Relaxed point defects in Na6Mg3Ge4Se12 (P2)

Each is one defect in a periodic cell, named by the atoms that it adds and removes. Nearby atoms may have rearranged, and its site needn't be the most stable one. Unless it was free, the lattice is the bulk crystal's, which may come from another functional.

Se in place of one Mg atom (Ge12Mg8Na18Se37, charge -2), relaxed in r2SCAN:
75
Lattice="0 -11.7699 0 -9.0288 0 7.5743 -11.3115 0 -7.6012" pbc="T T T"
Mg -11.328 -3.926 -7.586
Ge -11.16 -0.021 -6.543
Se -10.212 -2.081 -5.902
Se -10.172 -5.718 -5.727
Se -10.145 -9.934 -5.623
Na -12.294 -9.87 -3.888
Na -5.677 -9.775 -3.789
Na -9.062 -7.881 -3.793
Na -12.45 -5.818 -3.778
Na -15.843 -3.725 -3.75
Na -9.002 -3.734 -3.783
Na -15.645 -0.069 -3.778
Na -9.09 -0.135 -3.768
Na -15.832 -7.908 -3.711
Na -5.672 -5.776 -3.746
Se -14.386 -9.861 -2.115
Se -8.007 -9.88 -1.812
Se -4.433 -7.862 -1.798
Se -11.214 -7.84 -1.818
Se -14.707 -5.74 -1.814
Se -7.89 -5.721 -1.788
Se -11.335 -3.876 -1.764
Se -4.507 -11.703 -1.701
Se -4.62 -3.877 -1.723
Se -18.09 -3.762 -1.658
Se -14.55 -2.092 -1.711
Se -7.93 -2.036 -1.619
Se -11.163 -0.016 -1.624
Ge -16.99 -5.82 -1.178
Ge -10.158 -5.837 -1.185
Ge -3.407 -5.834 -1.155
Ge -13.51 -0.025 -1.2
Ge -6.795 -0.012 -1.15
Se -17.299 -11.486 -0.793
Mg -10.204 -9.807 -0.009
Mg -3.371 -9.816 0.023
Na -20.198 -7.945 0.024
Na -13.714 -7.946 0.013
Na -6.771 -7.838 0.029
Mg -13.52 -3.933 -0.002
Mg -6.773 -3.929 0.038
Mg -10.158 -1.914 0.009
Mg -16.838 -2.017 0.139
Mg -3.422 -1.891 0.057
Ge -6.779 -11.767 1.218
Ge -16.919 -5.862 1.209
Ge -10.177 -5.825 1.18
Ge -3.4 -5.836 1.211
Ge -13.58 -0.046 1.189
Se -2.231 -11.741 1.589
Se -12.327 -2.039 1.639
Se -9.084 -11.692 1.73
Se -15.734 -3.855 1.747
Se -5.606 -2.009 1.694
Se -12.328 -9.906 1.833
Se -9.166 -7.863 1.798
Se -12.436 -5.77 1.829
Se -8.991 -3.85 1.763
Se -2.22 -3.876 1.792
Se -5.528 -9.881 1.857
Se -2.383 -7.857 1.856
Se -5.665 -5.711 1.852
Se -15.849 -7.733 2.038
Se -15.743 -0.078 1.988
Na -7.954 -9.568 3.755
Na -11.335 -7.888 3.771
Na -7.903 -5.615 3.825
Na -11.356 -3.778 3.782
Na -11.364 -0.15 3.762
Se -7.273 -0.332 4.88
Se -6.812 -7.641 5.553
Se -10.341 -9.874 5.729
Se -10.175 -5.78 5.772
Se -10.408 -2.104 5.948
Ge -9.177 -0.091 6.24

Se in place of one Mg atom (Ge12Mg8Na18Se37, charge -4), loosely relaxed in r2SCAN:
75
Lattice="0 -11.7699 0 -9.0288 0 7.5743 -11.3115 0 -7.6012" pbc="T T T"
Na -11.232 -7.941 -7.53
Ge -11.232 -11.748 -6.823
Se -10.141 -1.99 -6.006
Se -10.084 -9.971 -5.749
Se -10.199 -5.725 -5.681
Se -13.537 -3.888 -5.722
Na -12.234 -9.92 -3.966
Na -15.31 -11.619 -3.867
Na -9.136 -7.952 -3.825
Na -9.092 -3.679 -3.803
Na -9.075 -0.123 -3.804
Na -5.721 -9.805 -3.712
Na -15.866 -7.897 -3.706
Na -12.497 -5.824 -3.74
Na -5.675 -5.773 -3.742
Se -14.268 -9.786 -2.038
Se -11.274 -7.85 -1.788
Se -4.534 -7.813 -1.768
Se -7.953 -5.756 -1.825
Se -14.728 -5.699 -1.762
Se -4.658 -3.916 -1.789
Se -4.584 -11.672 -1.671
Se -8.038 -9.879 -1.748
Se -11.372 -3.879 -1.706
Se -18.119 -3.8 -1.621
Se -14.582 -2.046 -1.592
Se -7.998 -1.993 -1.594
Se -11.159 -0.044 -1.609
Se -17.492 -11.484 -1.511
Ge -10.201 -5.855 -1.162
Ge -13.479 -11.767 -1.123
Ge -17.007 -5.825 -1.12
Ge -3.434 -5.826 -1.134
Ge -6.84 -11.765 -0.894
Mg -6.842 -3.978 -0.095
Mg -10.179 -9.829 0.017
Mg -3.391 -9.811 0.001
Mg -0.059 -3.862 0.049
Mg -3.4 -1.807 -0.036
Na -13.708 -7.887 0.096
Na -6.819 -7.85 0.058
Mg -13.556 -3.907 0.079
Mg -10.147 -1.906 0.069
Mg -16.866 -1.816 0.076
Ge -10.184 -5.853 1.21
Ge -3.422 -5.815 1.248
Ge -16.943 -5.84 1.268
Ge -13.561 -0.032 1.259
Se -5.577 -2.216 1.38
Se -2.238 -11.73 1.568
Ge -6.752 -0.09 1.57
Se -12.325 -2.035 1.706
Se -9.155 -11.679 1.759
Se -8.987 -3.881 1.769
Se -15.777 -3.816 1.778
Se -12.336 -9.885 1.904
Se -5.528 -9.825 1.855
Se -9.179 -7.881 1.868
Se -2.401 -7.832 1.913
Se -12.439 -5.759 1.872
Se -5.697 -5.742 1.866
Se -15.763 -0.048 1.935
Se -15.856 -7.716 2.088
Na -4.623 -3.53 3.828
Na -7.902 -9.796 3.936
Na -11.318 -7.912 3.909
Na -7.917 -5.636 3.871
Na -11.321 -3.767 3.874
Na -11.3 -0.097 3.922
Se -6.418 -1.002 4.092
Se -6.811 -7.651 5.6
Se -10.194 -5.813 5.815
Se -10.422 -9.731 5.863
Ge -8.96 -0.056 5.862
Se -10.424 -2.184 6.028

Se in place of one Mg atom (Ge12Mg8Na18Se37, charge +1, atomic moments summing to 0.7 μB), relaxed in r2SCAN:
75
Lattice="0 -11.7699 0 -9.0288 0 7.5743 -11.3115 0 -7.6012" pbc="T T T"
Na -11.27 -7.871 -7.487
Ge -11.335 -0.09 -6.487
Se -10.165 -2.14 -6.025
Se -10.071 -10.026 -5.738
Se -10.07 -5.958 -5.476
Na -12.407 -9.809 -3.804
Na -5.679 -9.806 -3.811
Na -15.842 -7.894 -3.791
Na -9.013 -3.796 -3.761
Na -9.035 -0.16 -3.754
Na -8.946 -7.989 -3.741
Na -12.446 -5.838 -3.738
Se -14.786 -9.922 -1.886
Se -4.372 -7.862 -1.852
Se -14.772 -5.702 -1.856
Se -18.049 -11.753 -1.777
Se -4.492 -11.706 -1.757
Se -8.003 -9.911 -1.827
Se -18.008 -7.899 -1.82
Se -11.167 -7.9 -1.832
Se -7.87 -5.758 -1.798
Se -11.352 -3.899 -1.76
Se -4.565 -3.861 -1.77
Se -11.265 -11.751 -1.743
Se -18.221 -3.892 -1.708
Se -14.734 -2.068 -1.695
Se -7.953 -2.04 -1.661
Ge -10.148 -5.864 -1.194
Ge -3.414 -5.822 -1.175
Ge -13.571 -0.051 -1.224
Ge -6.782 -0.037 -1.184
Ge -17.005 -5.892 -1.128
Na -13.542 -7.85 -0.063
Mg -3.431 -1.868 -0.065
Mg -16.938 -9.858 -0.038
Mg -10.176 -9.837 -0.013
Mg -3.376 -9.83 -0.022
Na -6.768 -7.859 0.021
Mg -13.553 -3.949 -0.005
Mg -6.802 -3.931 -0.004
Mg -16.919 -1.935 -0.033
Mg -10.174 -1.938 -0.013
Ge -13.581 -0.067 1.137
Ge -16.928 -5.901 1.247
Ge -3.363 -5.869 1.187
Ge -10.157 -5.849 1.171
Ge -6.772 -0.033 1.176
Se -12.393 -2.051 1.619
Se -5.6 -2.047 1.634
Se -15.885 -11.768 1.685
Se -2.307 -11.751 1.69
Se -9.076 -11.73 1.708
Se -15.762 -3.898 1.738
Se -2.134 -3.857 1.671
Se -12.378 -9.918 1.78
Se -5.532 -9.911 1.83
Se -15.858 -7.938 1.777
Se -9.146 -7.883 1.831
Se -2.362 -7.883 1.849
Se -12.422 -5.761 1.819
Se -8.973 -3.879 1.757
Se -5.603 -5.698 1.865
Na -11.366 -7.965 3.671
Na -11.311 -3.745 3.727
Na -11.328 -0.049 3.7
Na -7.89 -9.781 3.762
Na -14.676 -5.804 3.773
Na -7.902 -5.842 3.76
Na -4.549 -3.724 3.794
Na -4.512 -0.144 3.774
Se -10.233 -9.827 5.74
Se -10.356 -1.879 5.732
Se -10.125 -5.744 5.809
Ge -9.051 -0.008 6.32
Se -9.072 -4.002 7.535

Se in place of one Mg atom (Ge12Mg8Na18Se37, charge -1, atomic moments summing to 0.6 μB), relaxed in r2SCAN:
75
Lattice="0 -11.7699 0 -9.0288 0 7.5743 -11.3115 0 -7.6012" pbc="T T T"
Ge -11.251 -0.09 -6.503
Se -10.247 -2.118 -5.86
Se -10.074 -10.003 -5.733
Se -10.183 -5.75 -5.741
Na -12.323 -9.841 -3.885
Na -15.632 -0.148 -3.9
Na -5.638 -9.726 -3.76
Na -15.845 -7.865 -3.78
Na -9.055 -7.877 -3.786
Na -12.456 -5.805 -3.795
Na -5.674 -5.824 -3.753
Na -9.022 -3.784 -3.766
Na -15.82 -3.736 -3.769
Na -9.101 -0.181 -3.74
Se -14.525 -9.922 -2.14
Se -8.016 -9.902 -1.832
Se -11.224 -7.858 -1.844
Se -4.42 -7.861 -1.81
Se -14.705 -5.722 -1.821
Se -7.919 -5.737 -1.803
Se -11.361 -3.859 -1.779
Se -4.496 -11.716 -1.722
Se -4.609 -3.871 -1.745
Se -11.212 -0.006 -1.655
Se -18.097 -3.742 -1.638
Se -14.728 -2.025 -1.622
Se -7.936 -2.045 -1.636
Ge -16.985 -5.809 -1.182
Ge -10.195 -5.835 -1.201
Ge -3.399 -5.827 -1.174
Ge -13.547 -0.014 -1.188
Ge -6.788 -0.026 -1.167
Se -17.179 -11.332 -0.315
Mg -10.184 -9.808 -0.014
Mg -3.394 -9.808 -0.009
Na -13.727 -7.951 -0.033
Na -20.222 -7.911 -0.032
Na -6.781 -7.847 0.008
Mg -0.01 -3.971 0.008
Mg -13.554 -3.93 -0.009
Mg -6.784 -3.943 0.017
Mg -10.146 -1.912 -0.003
Mg -3.422 -1.926 -0.007
Mg -16.916 -2.085 0.248
Ge -16.928 -5.887 1.204
Ge -10.199 -5.818 1.163
Ge -3.395 -5.843 1.191
Ge -13.526 -0.031 1.203
Ge -6.767 -0.008 1.199
Se -2.265 -11.744 1.601
Se -12.315 -2.039 1.616
Se -9.061 -11.692 1.744
Se -8.997 -3.852 1.742
Se -5.606 -2.026 1.67
Se -12.298 -9.886 1.825
Se -5.517 -9.889 1.829
Se -2.368 -7.87 1.827
Se -9.174 -7.849 1.77
Se -12.453 -5.76 1.814
Se -5.658 -5.725 1.833
Se -15.744 -3.893 1.788
Se -2.219 -3.876 1.755
Se -15.877 -7.784 2.001
Se -15.666 -0.123 2.111
Na -7.963 -9.517 3.704
Na -11.313 -7.858 3.769
Na -7.894 -5.597 3.814
Na -11.363 -3.778 3.763
Na -11.33 -0.154 3.761
Se -7.045 -0.013 5.153
Se -6.79 -7.634 5.541
Se -10.328 -9.9 5.733
Se -10.17 -5.771 5.747
Se -10.308 -2.095 5.901
Ge -9.133 -0.08 6.276

Se in place of one Mg atom (Ge12Mg8Na18Se37, charge -3, atomic moments summing to 0.6 μB), loosely relaxed in r2SCAN:
75
Lattice="0 -11.7699 0 -9.0288 0 7.5743 -11.3115 0 -7.6012" pbc="T T T"
Na -11.195 -7.914 -7.515
Mg -11.331 -3.913 -7.541
Ge -11.265 -11.758 -6.587
Se -10.154 -2.005 -5.948
Se -10.111 -9.955 -5.661
Se -10.188 -5.721 -5.68
Na -15.366 -11.676 -3.865
Na -12.295 -9.858 -3.879
Na -9.102 -7.909 -3.78
Na -9.069 -3.701 -3.769
Na -9.025 -0.127 -3.766
Na -5.722 -9.815 -3.735
Na -15.849 -7.882 -3.725
Na -12.492 -5.811 -3.748
Na -5.674 -5.765 -3.739
Se -14.425 -9.831 -2
Se -8.015 -9.878 -1.758
Se -11.26 -7.845 -1.787
Se -4.478 -7.839 -1.785
Se -7.946 -5.752 -1.813
Se -14.718 -5.697 -1.774
Se -4.607 -3.9 -1.787
Se -4.545 -11.681 -1.677
Se -11.367 -3.867 -1.717
Se -17.771 -11.551 -1.565
Se -18.11 -3.805 -1.593
Se -14.649 -2.019 -1.592
Se -7.985 -1.992 -1.597
Se -11.184 -0.019 -1.636
Ge -10.203 -5.842 -1.155
Ge -13.498 -11.764 -1.123
Ge -16.989 -5.837 -1.119
Ge -3.406 -5.834 -1.149
Ge -6.82 -11.766 -0.931
Mg -6.833 -3.971 -0.087
Mg -3.371 -1.859 -0.072
Mg -10.182 -9.815 0.007
Mg -3.402 -9.794 -0.005
Na -6.796 -7.853 0.045
Na -13.709 -7.9 0.08
Mg -13.566 -3.903 0.062
Mg -16.867 -1.858 0.112
Mg -10.156 -1.894 0.053
Ge -10.182 -5.838 1.214
Ge -3.409 -5.818 1.226
Ge -16.93 -5.844 1.267
Ge -13.568 -0.036 1.253
Se -5.556 -2.206 1.376
Ge -6.755 -0.082 1.517
Se -2.281 -11.736 1.593
Se -9.154 -11.657 1.731
Se -12.333 -2.036 1.692
Se -5.515 -9.835 1.85
Se -9.17 -7.869 1.849
Se -8.984 -3.867 1.766
Se -2.209 -3.875 1.826
Se -15.776 -3.817 1.781
Se -12.342 -9.893 1.902
Se -2.379 -7.836 1.88
Se -12.441 -5.757 1.866
Se -5.677 -5.746 1.851
Se -15.79 -0.037 1.884
Se -15.852 -7.718 2.093
Na -11.314 -7.894 3.848
Na -11.313 -3.763 3.837
Na -4.62 -3.557 3.824
Na -7.911 -9.774 3.874
Na -7.891 -5.628 3.857
Na -11.271 -0.11 3.881
Se -6.504 -1.053 4.002
Se -6.797 -7.656 5.594
Se -10.34 -9.751 5.82
Se -10.169 -5.799 5.8
Se -10.306 -2.144 5.98
Ge -9.01 -0.009 6.168

Se in place of one Ge atom (Ge11Mg9Na18Se37, charge +2), loosely relaxed in r2SCAN:
75
Lattice="0 -11.7699 0 -9.0288 0 7.5743 -11.3115 0 -7.6012" pbc="T T T"
Se -11.302 -0.069 -6.166
Se -10.079 -2.104 -5.961
Se -9.909 -9.941 -5.807
Se -10.193 -5.583 -5.748
Na -12.498 -9.752 -3.79
Na -15.75 -7.86 -3.79
Na -12.454 -5.772 -3.806
Na -5.676 -5.788 -3.791
Na -15.762 -3.868 -3.778
Na -9.037 -7.858 -3.672
Na -8.976 -3.757 -3.714
Na -8.962 -0.161 -3.738
Na -16.001 -0.442 -3.566
Se -14.816 -9.991 -1.879
Se -17.952 -7.893 -1.871
Se -4.421 -7.826 -1.883
Se -4.494 -11.73 -1.769
Se -7.982 -9.909 -1.79
Se -11.215 -7.897 -1.828
Se -14.666 -5.797 -1.816
Se -7.929 -5.762 -1.841
Se -18.113 -3.878 -1.789
Se -11.364 -3.893 -1.754
Se -4.608 -3.856 -1.791
Se -11.234 -11.73 -1.735
Se -18.085 -11.767 -1.604
Se -14.667 -2.109 -1.647
Se -7.953 -2.046 -1.635
Ge -16.94 -5.859 -1.219
Ge -10.198 -5.865 -1.178
Ge -3.384 -5.791 -1.202
Ge -13.53 -0.077 -1.179
Ge -6.772 -0.047 -1.18
Mg -3.349 -9.646 -0.284
Mg -16.855 -9.841 -0.084
Na -6.799 -7.806 -0.068
Mg -10.177 -9.81 -0.003
Na -13.586 -7.913 0.012
Na -20.28 -7.748 0.004
Mg -13.508 -3.994 0.022
Mg -6.838 -4.02 -0.017
Mg -16.836 -2.014 -0.009
Mg -10.195 -1.984 -0.036
Mg -3.595 -1.958 0.013
Ge -16.974 -5.837 1.15
Ge -10.178 -5.876 1.188
Ge -3.383 -5.806 1.166
Ge -6.784 -0.223 1.183
Ge -13.529 -0.081 1.185
Se -15.734 -3.91 1.745
Se -9 -3.899 1.739
Se -2.226 -3.814 1.731
Se -5.7 -2.22 1.702
Se -12.33 -2.061 1.661
Se -15.835 -0.004 1.7
Se -9.008 -11.655 1.814
Se -3.102 -11.344 1.762
Se -16.093 -7.936 1.826
Se -9.123 -7.912 1.817
Se -2.345 -7.834 1.766
Se -12.44 -5.797 1.845
Se -5.644 -5.826 1.816
Se -5.222 -10.202 1.885
Se -12.317 -9.947 1.851
Na -14.698 -9.797 3.74
Na -11.307 -7.885 3.74
Na -7.884 -5.791 3.763
Na -11.276 -3.764 3.773
Na -11.279 -0.168 3.793
Na -7.944 -9.758 3.878
Se -10.152 -5.73 5.704
Se -10.152 -9.905 5.854
Se -10.271 -1.992 6.098
Ge -9.038 -0.067 6.518
Mg -9.048 -3.984 7.501

Se in place of one Ge atom (Ge11Mg9Na18Se37, charge -2), loosely relaxed in r2SCAN:
75
Lattice="0 -11.7699 0 -9.0288 0 7.5743 -11.3115 0 -7.6012" pbc="T T T"
Se -10.208 -2.054 -6.08
Se -10.063 -9.881 -5.943
Se -10.186 -5.747 -5.803
Se -12.058 -1.332 -4.735
Na -12.277 -9.966 -4.068
Na -9.12 -7.99 -4.051
Na -9.218 -0.041 -3.991
Na -9.098 -3.73 -3.889
Na -12.436 -5.884 -3.837
Na -15.873 -0.106 -3.731
Se -14.644 -9.864 -1.898
Se -8.013 -9.89 -1.891
Se -11.164 -7.887 -1.873
Se -17.944 -7.826 -1.912
Se -4.53 -7.828 -1.916
Se -14.664 -5.696 -1.859
Se -7.908 -5.741 -1.867
Se -4.503 -11.728 -1.798
Se -11.347 -3.885 -1.771
Se -4.637 -3.896 -1.785
Se -18.115 -3.816 -1.821
Se -14.586 -2 -1.72
Se -7.982 -2.033 -1.711
Se -18.018 -11.698 -1.591
Se -11.148 -11.67 -1.584
Ge -16.944 -5.795 -1.255
Ge -13.474 -11.741 -1.155
Ge -10.156 -5.86 -1.216
Ge -3.435 -5.851 -1.214
Ge -6.8 -0.029 -1.249
Mg -3.385 -9.687 -0.262
Mg -16.812 -1.785 -0.191
Mg -3.378 -1.971 -0.078
Mg -17.047 -9.819 0.026
Na -20.314 -7.894 -0.02
Na -6.805 -7.876 -0.007
Na -13.504 -7.847 -0.03
Mg -13.533 -3.916 0.002
Mg -6.809 -3.95 -0.049
Mg -10.143 -1.919 0.012
Mg -10.134 -9.792 0.052
Ge -16.957 -5.8 1.116
Ge -6.747 -0.055 1.122
Ge -10.172 -5.854 1.162
Ge -3.452 -5.92 1.156
Ge -13.503 -0.031 1.217
Se -5.637 -2.088 1.592
Se -2.352 -0.062 1.641
Se -15.809 -11.722 1.722
Se -9.029 -11.713 1.737
Se -8.975 -3.886 1.72
Se -15.811 -3.779 1.661
Se -12.341 -2.048 1.666
Se -5.47 -9.96 1.771
Se -2.425 -7.954 1.762
Se -9.148 -7.882 1.847
Se -15.823 -7.761 1.774
Se -5.716 -5.782 1.804
Se -12.424 -5.732 1.814
Se -2.264 -4.002 1.793
Se -12.276 -9.916 1.913
Na -14.707 -9.767 3.729
Na -14.712 -5.736 3.711
Na -4.515 -7.923 3.759
Na -7.916 -5.794 3.806
Na -4.51 -3.746 3.752
Na -11.215 -7.99 3.939
Na -11.226 -3.694 3.91
Na -7.963 -9.971 4.004
Na -11.078 -0.171 3.994
Se -10.189 -5.815 5.737
Se -10.226 -9.901 5.879
Se -10.259 -2.043 6.044
Ge -8.969 -11.668 7.329
Mg -9.132 -3.891 7.479

Se in place of one Ge atom (Ge11Mg9Na18Se37, charge -4), loosely relaxed in r2SCAN:
75
Lattice="0 -11.7699 0 -9.0288 0 7.5743 -11.3115 0 -7.6012" pbc="T T T"
Se -9.812 -2.124 -6.19
Se -10.001 -9.833 -5.89
Se -10.136 -5.78 -5.814
Se -12.498 -0.861 -5.287
Na -12.329 -9.988 -4.11
Na -9.346 -0.156 -4.086
Na -9.078 -7.973 -4.01
Na -9.023 -3.726 -3.958
Na -12.415 -5.869 -3.882
Na -15.995 -0.1 -3.598
Se -14.55 -9.855 -1.893
Se -8.068 -9.912 -1.887
Se -17.894 -7.863 -1.916
Se -11.176 -7.897 -1.895
Se -4.502 -7.81 -1.865
Se -14.621 -5.749 -1.875
Se -7.904 -5.746 -1.903
Se -4.558 -11.69 -1.839
Se -11.334 -3.909 -1.784
Se -4.652 -3.909 -1.805
Se -11.149 -11.758 -1.655
Se -14.592 -2.06 -1.672
Se -7.982 -2.051 -1.723
Se -17.899 -11.682 -1.606
Ge -16.909 -5.829 -1.27
Ge -10.149 -5.886 -1.226
Ge -3.394 -5.809 -1.195
Ge -13.464 -0.021 -1.181
Ge -6.822 -0.032 -1.235
Mg -3.201 -9.697 -0.329
Mg -16.852 -1.794 -0.168
Na -6.829 -7.855 -0.071
Mg -6.781 -3.953 -0.07
Mg -17.029 -9.865 0.041
Mg -10.148 -9.86 0.019
Na -13.481 -7.857 -0.014
Mg -13.504 -3.957 -0.009
Mg -10.155 -1.98 -0.017
Mg -3.316 -1.784 0.148
Ge -20.127 -0.104 0.092
Ge -16.891 -5.83 1.114
Ge -6.846 -0.061 1.148
Ge -10.166 -5.891 1.152
Ge -3.382 -5.832 1.184
Ge -13.483 -0.034 1.198
Se -5.716 -2.104 1.608
Se -3.138 -11.35 1.749
Se -15.616 -3.938 1.724
Se -8.963 -3.928 1.705
Se -12.337 -2.063 1.672
Se -9.149 -0.064 1.679
Se -15.75 -11.715 1.779
Se -9.13 -7.894 1.821
Se -2.392 -7.877 1.777
Se -15.797 -7.826 1.76
Se -5.682 -5.779 1.774
Se -12.404 -5.736 1.819
Se -2.24 -3.874 1.848
Se -12.253 -9.908 1.867
Se -5.959 -9.823 1.916
Na -4.489 -8.019 3.729
Na -14.647 -5.835 3.742
Na -14.698 -9.758 3.75
Na -7.877 -5.881 3.772
Na -4.49 -3.752 3.753
Na -11.179 -7.985 3.971
Na -11.209 -3.653 3.956
Na -7.995 -10.08 4.076
Na -11.073 -0.145 4.051
Se -10.152 -5.764 5.731
Se -6.763 -3.899 5.66
Se -10.199 -9.865 5.803
Se -10.315 -2.005 6.154
Na -8.977 -7.934 7.532
Mg -9.016 -3.752 7.555

Se in place of one Ge atom (Ge11Mg9Na18Se37, charge +1, atomic moments summing to 0.7 μB), relaxed in r2SCAN:
75
Lattice="0 -11.7699 0 -9.0288 0 7.5743 -11.3115 0 -7.6012" pbc="T T T"
Se -11.35 -0.092 -6.15
Se -9.985 -2.196 -6
Se -9.994 -9.876 -5.809
Se -10.184 -5.738 -5.741
Na -5.663 -9.801 -3.802
Na -12.486 -9.734 -3.785
Na -15.815 -7.884 -3.819
Na -12.449 -5.788 -3.794
Na -5.667 -5.796 -3.778
Na -15.805 -3.811 -3.797
Na -8.993 -0.168 -3.793
Na -9.047 -7.866 -3.723
Na -9.014 -3.797 -3.744
Na -15.882 -0.265 -3.724
Se -14.805 -9.956 -1.872
Se -17.967 -7.901 -1.861
Se -4.425 -7.844 -1.853
Se -4.498 -11.743 -1.756
Se -8 -9.919 -1.833
Se -11.204 -7.896 -1.816
Se -14.676 -5.785 -1.829
Se -7.911 -5.777 -1.815
Se -18.121 -3.901 -1.786
Se -11.355 -3.891 -1.75
Se -4.585 -3.856 -1.763
Se -11.252 -11.731 -1.75
Se -14.696 -2.077 -1.676
Se -18.088 -11.764 -1.601
Se -7.967 -2.053 -1.648
Ge -16.945 -5.872 -1.216
Ge -10.18 -5.863 -1.171
Ge -3.391 -5.811 -1.18
Ge -13.545 -0.058 -1.185
Ge -6.788 -0.053 -1.185
Mg -16.885 -9.831 -0.059
Mg -3.44 -9.726 -0.145
Mg -10.172 -9.829 -0.007
Na -13.571 -7.897 0.013
Na -6.782 -7.869 0.015
Na -20.324 -7.798 -0.026
Mg -13.531 -3.98 -0.003
Mg -6.804 -3.971 -0.009
Mg -16.854 -1.992 -0.035
Mg -10.176 -1.951 -0.005
Mg -3.501 -1.914 0.055
Ge -16.958 -5.868 1.155
Ge -10.173 -5.867 1.196
Ge -3.384 -5.819 1.189
Ge -13.542 -0.06 1.182
Ge -6.79 -0.089 1.18
Se -15.847 -11.756 1.695
Se -9.079 -11.718 1.735
Se -2.627 -11.519 1.668
Se -15.743 -3.921 1.747
Se -12.373 -2.062 1.651
Se -5.676 -2.106 1.685
Se -16.021 -7.942 1.818
Se -9.151 -7.908 1.836
Se -2.375 -7.859 1.8
Se -12.439 -5.775 1.841
Se -5.648 -5.763 1.825
Se -8.993 -3.893 1.755
Se -2.2 -3.847 1.765
Se -5.475 -10.011 1.872
Se -12.324 -9.935 1.859
Na -7.902 -9.808 3.816
Na -11.303 -7.875 3.779
Na -7.888 -5.81 3.773
Na -11.289 -3.759 3.786
Na -11.28 -0.162 3.805
Se -10.159 -5.735 5.723
Se -10.2 -9.929 5.851
Se -10.238 -2.021 6.086
Ge -9.049 -0.066 6.522
Mg -9.026 -4.002 7.569

Se in place of one Ge atom (Ge11Mg9Na18Se37, charge -1, atomic moments summing to 0.6 μB), loosely relaxed in r2SCAN:
75
Lattice="0 -11.7699 0 -9.0288 0 7.5743 -11.3115 0 -7.6012" pbc="T T T"
Se -10.142 -9.989 -6.086
Se -10.206 -2.07 -6.062
Se -10.191 -5.778 -5.788
Se -12.025 -1.302 -4.732
Na -12.323 -9.948 -4.031
Na -9.15 -8.018 -4.043
Na -9.205 -0.056 -3.978
Na -9.065 -3.759 -3.879
Na -12.451 -5.875 -3.814
Na -15.855 -0.135 -3.773
Se -14.7 -9.878 -1.885
Se -8.007 -9.892 -1.912
Se -11.164 -7.895 -1.881
Se -17.952 -7.83 -1.922
Se -4.485 -7.825 -1.916
Se -14.673 -5.705 -1.854
Se -7.899 -5.748 -1.867
Se -4.486 -11.733 -1.767
Se -11.34 -3.887 -1.776
Se -4.595 -3.861 -1.775
Se -18.123 -3.82 -1.788
Se -14.589 -2.006 -1.728
Se -7.981 -2.031 -1.714
Se -18.045 -11.719 -1.607
Se -11.171 -11.653 -1.597
Ge -6.798 -0.031 -1.251
Ge -13.492 -11.743 -1.15
Ge -10.151 -5.863 -1.222
Ge -16.948 -5.807 -1.247
Ge -3.417 -5.832 -1.212
Mg -3.407 -9.689 -0.224
Mg -16.788 -1.836 -0.193
Mg -6.812 -3.944 -0.056
Mg -16.983 -9.821 -0.032
Mg -10.141 -9.783 0.046
Na -13.517 -7.851 -0.023
Na -6.803 -7.87 -0.022
Mg -13.524 -3.929 -0.002
Mg -0.075 -3.933 -0.02
Mg -3.408 -1.972 0
Mg -10.149 -1.918 0.004
Ge -16.961 -5.826 1.121
Ge -6.755 -0.049 1.121
Ge -3.44 -5.915 1.156
Ge -10.177 -5.849 1.158
Ge -13.516 -0.033 1.22
Se -5.668 -2.091 1.615
Se -15.832 -11.739 1.705
Se -9.038 -11.701 1.724
Se -8.983 -3.88 1.724
Se -15.804 -3.814 1.67
Se -12.347 -2.043 1.671
Se -2.383 -0.078 1.701
Se -5.466 -9.957 1.771
Se -9.15 -7.877 1.838
Se -2.409 -7.949 1.759
Se -15.883 -7.826 1.769
Se -5.703 -5.777 1.79
Se -12.429 -5.733 1.816
Se -2.262 -3.996 1.805
Se -12.294 -9.915 1.916
Na -14.696 -9.772 3.737
Na -14.705 -5.753 3.724
Na -4.51 -7.913 3.754
Na -7.897 -5.792 3.779
Na -4.524 -3.762 3.76
Na -7.947 -9.924 3.939
Na -11.213 -7.95 3.906
Na -11.218 -3.657 3.9
Na -11.096 -0.138 3.97
Se -10.174 -5.738 5.723
Se -10.2 -9.91 5.909
Se -10.189 -1.94 6.186
Ge -8.903 -11.612 7.223
Na -9.01 -7.836 7.55
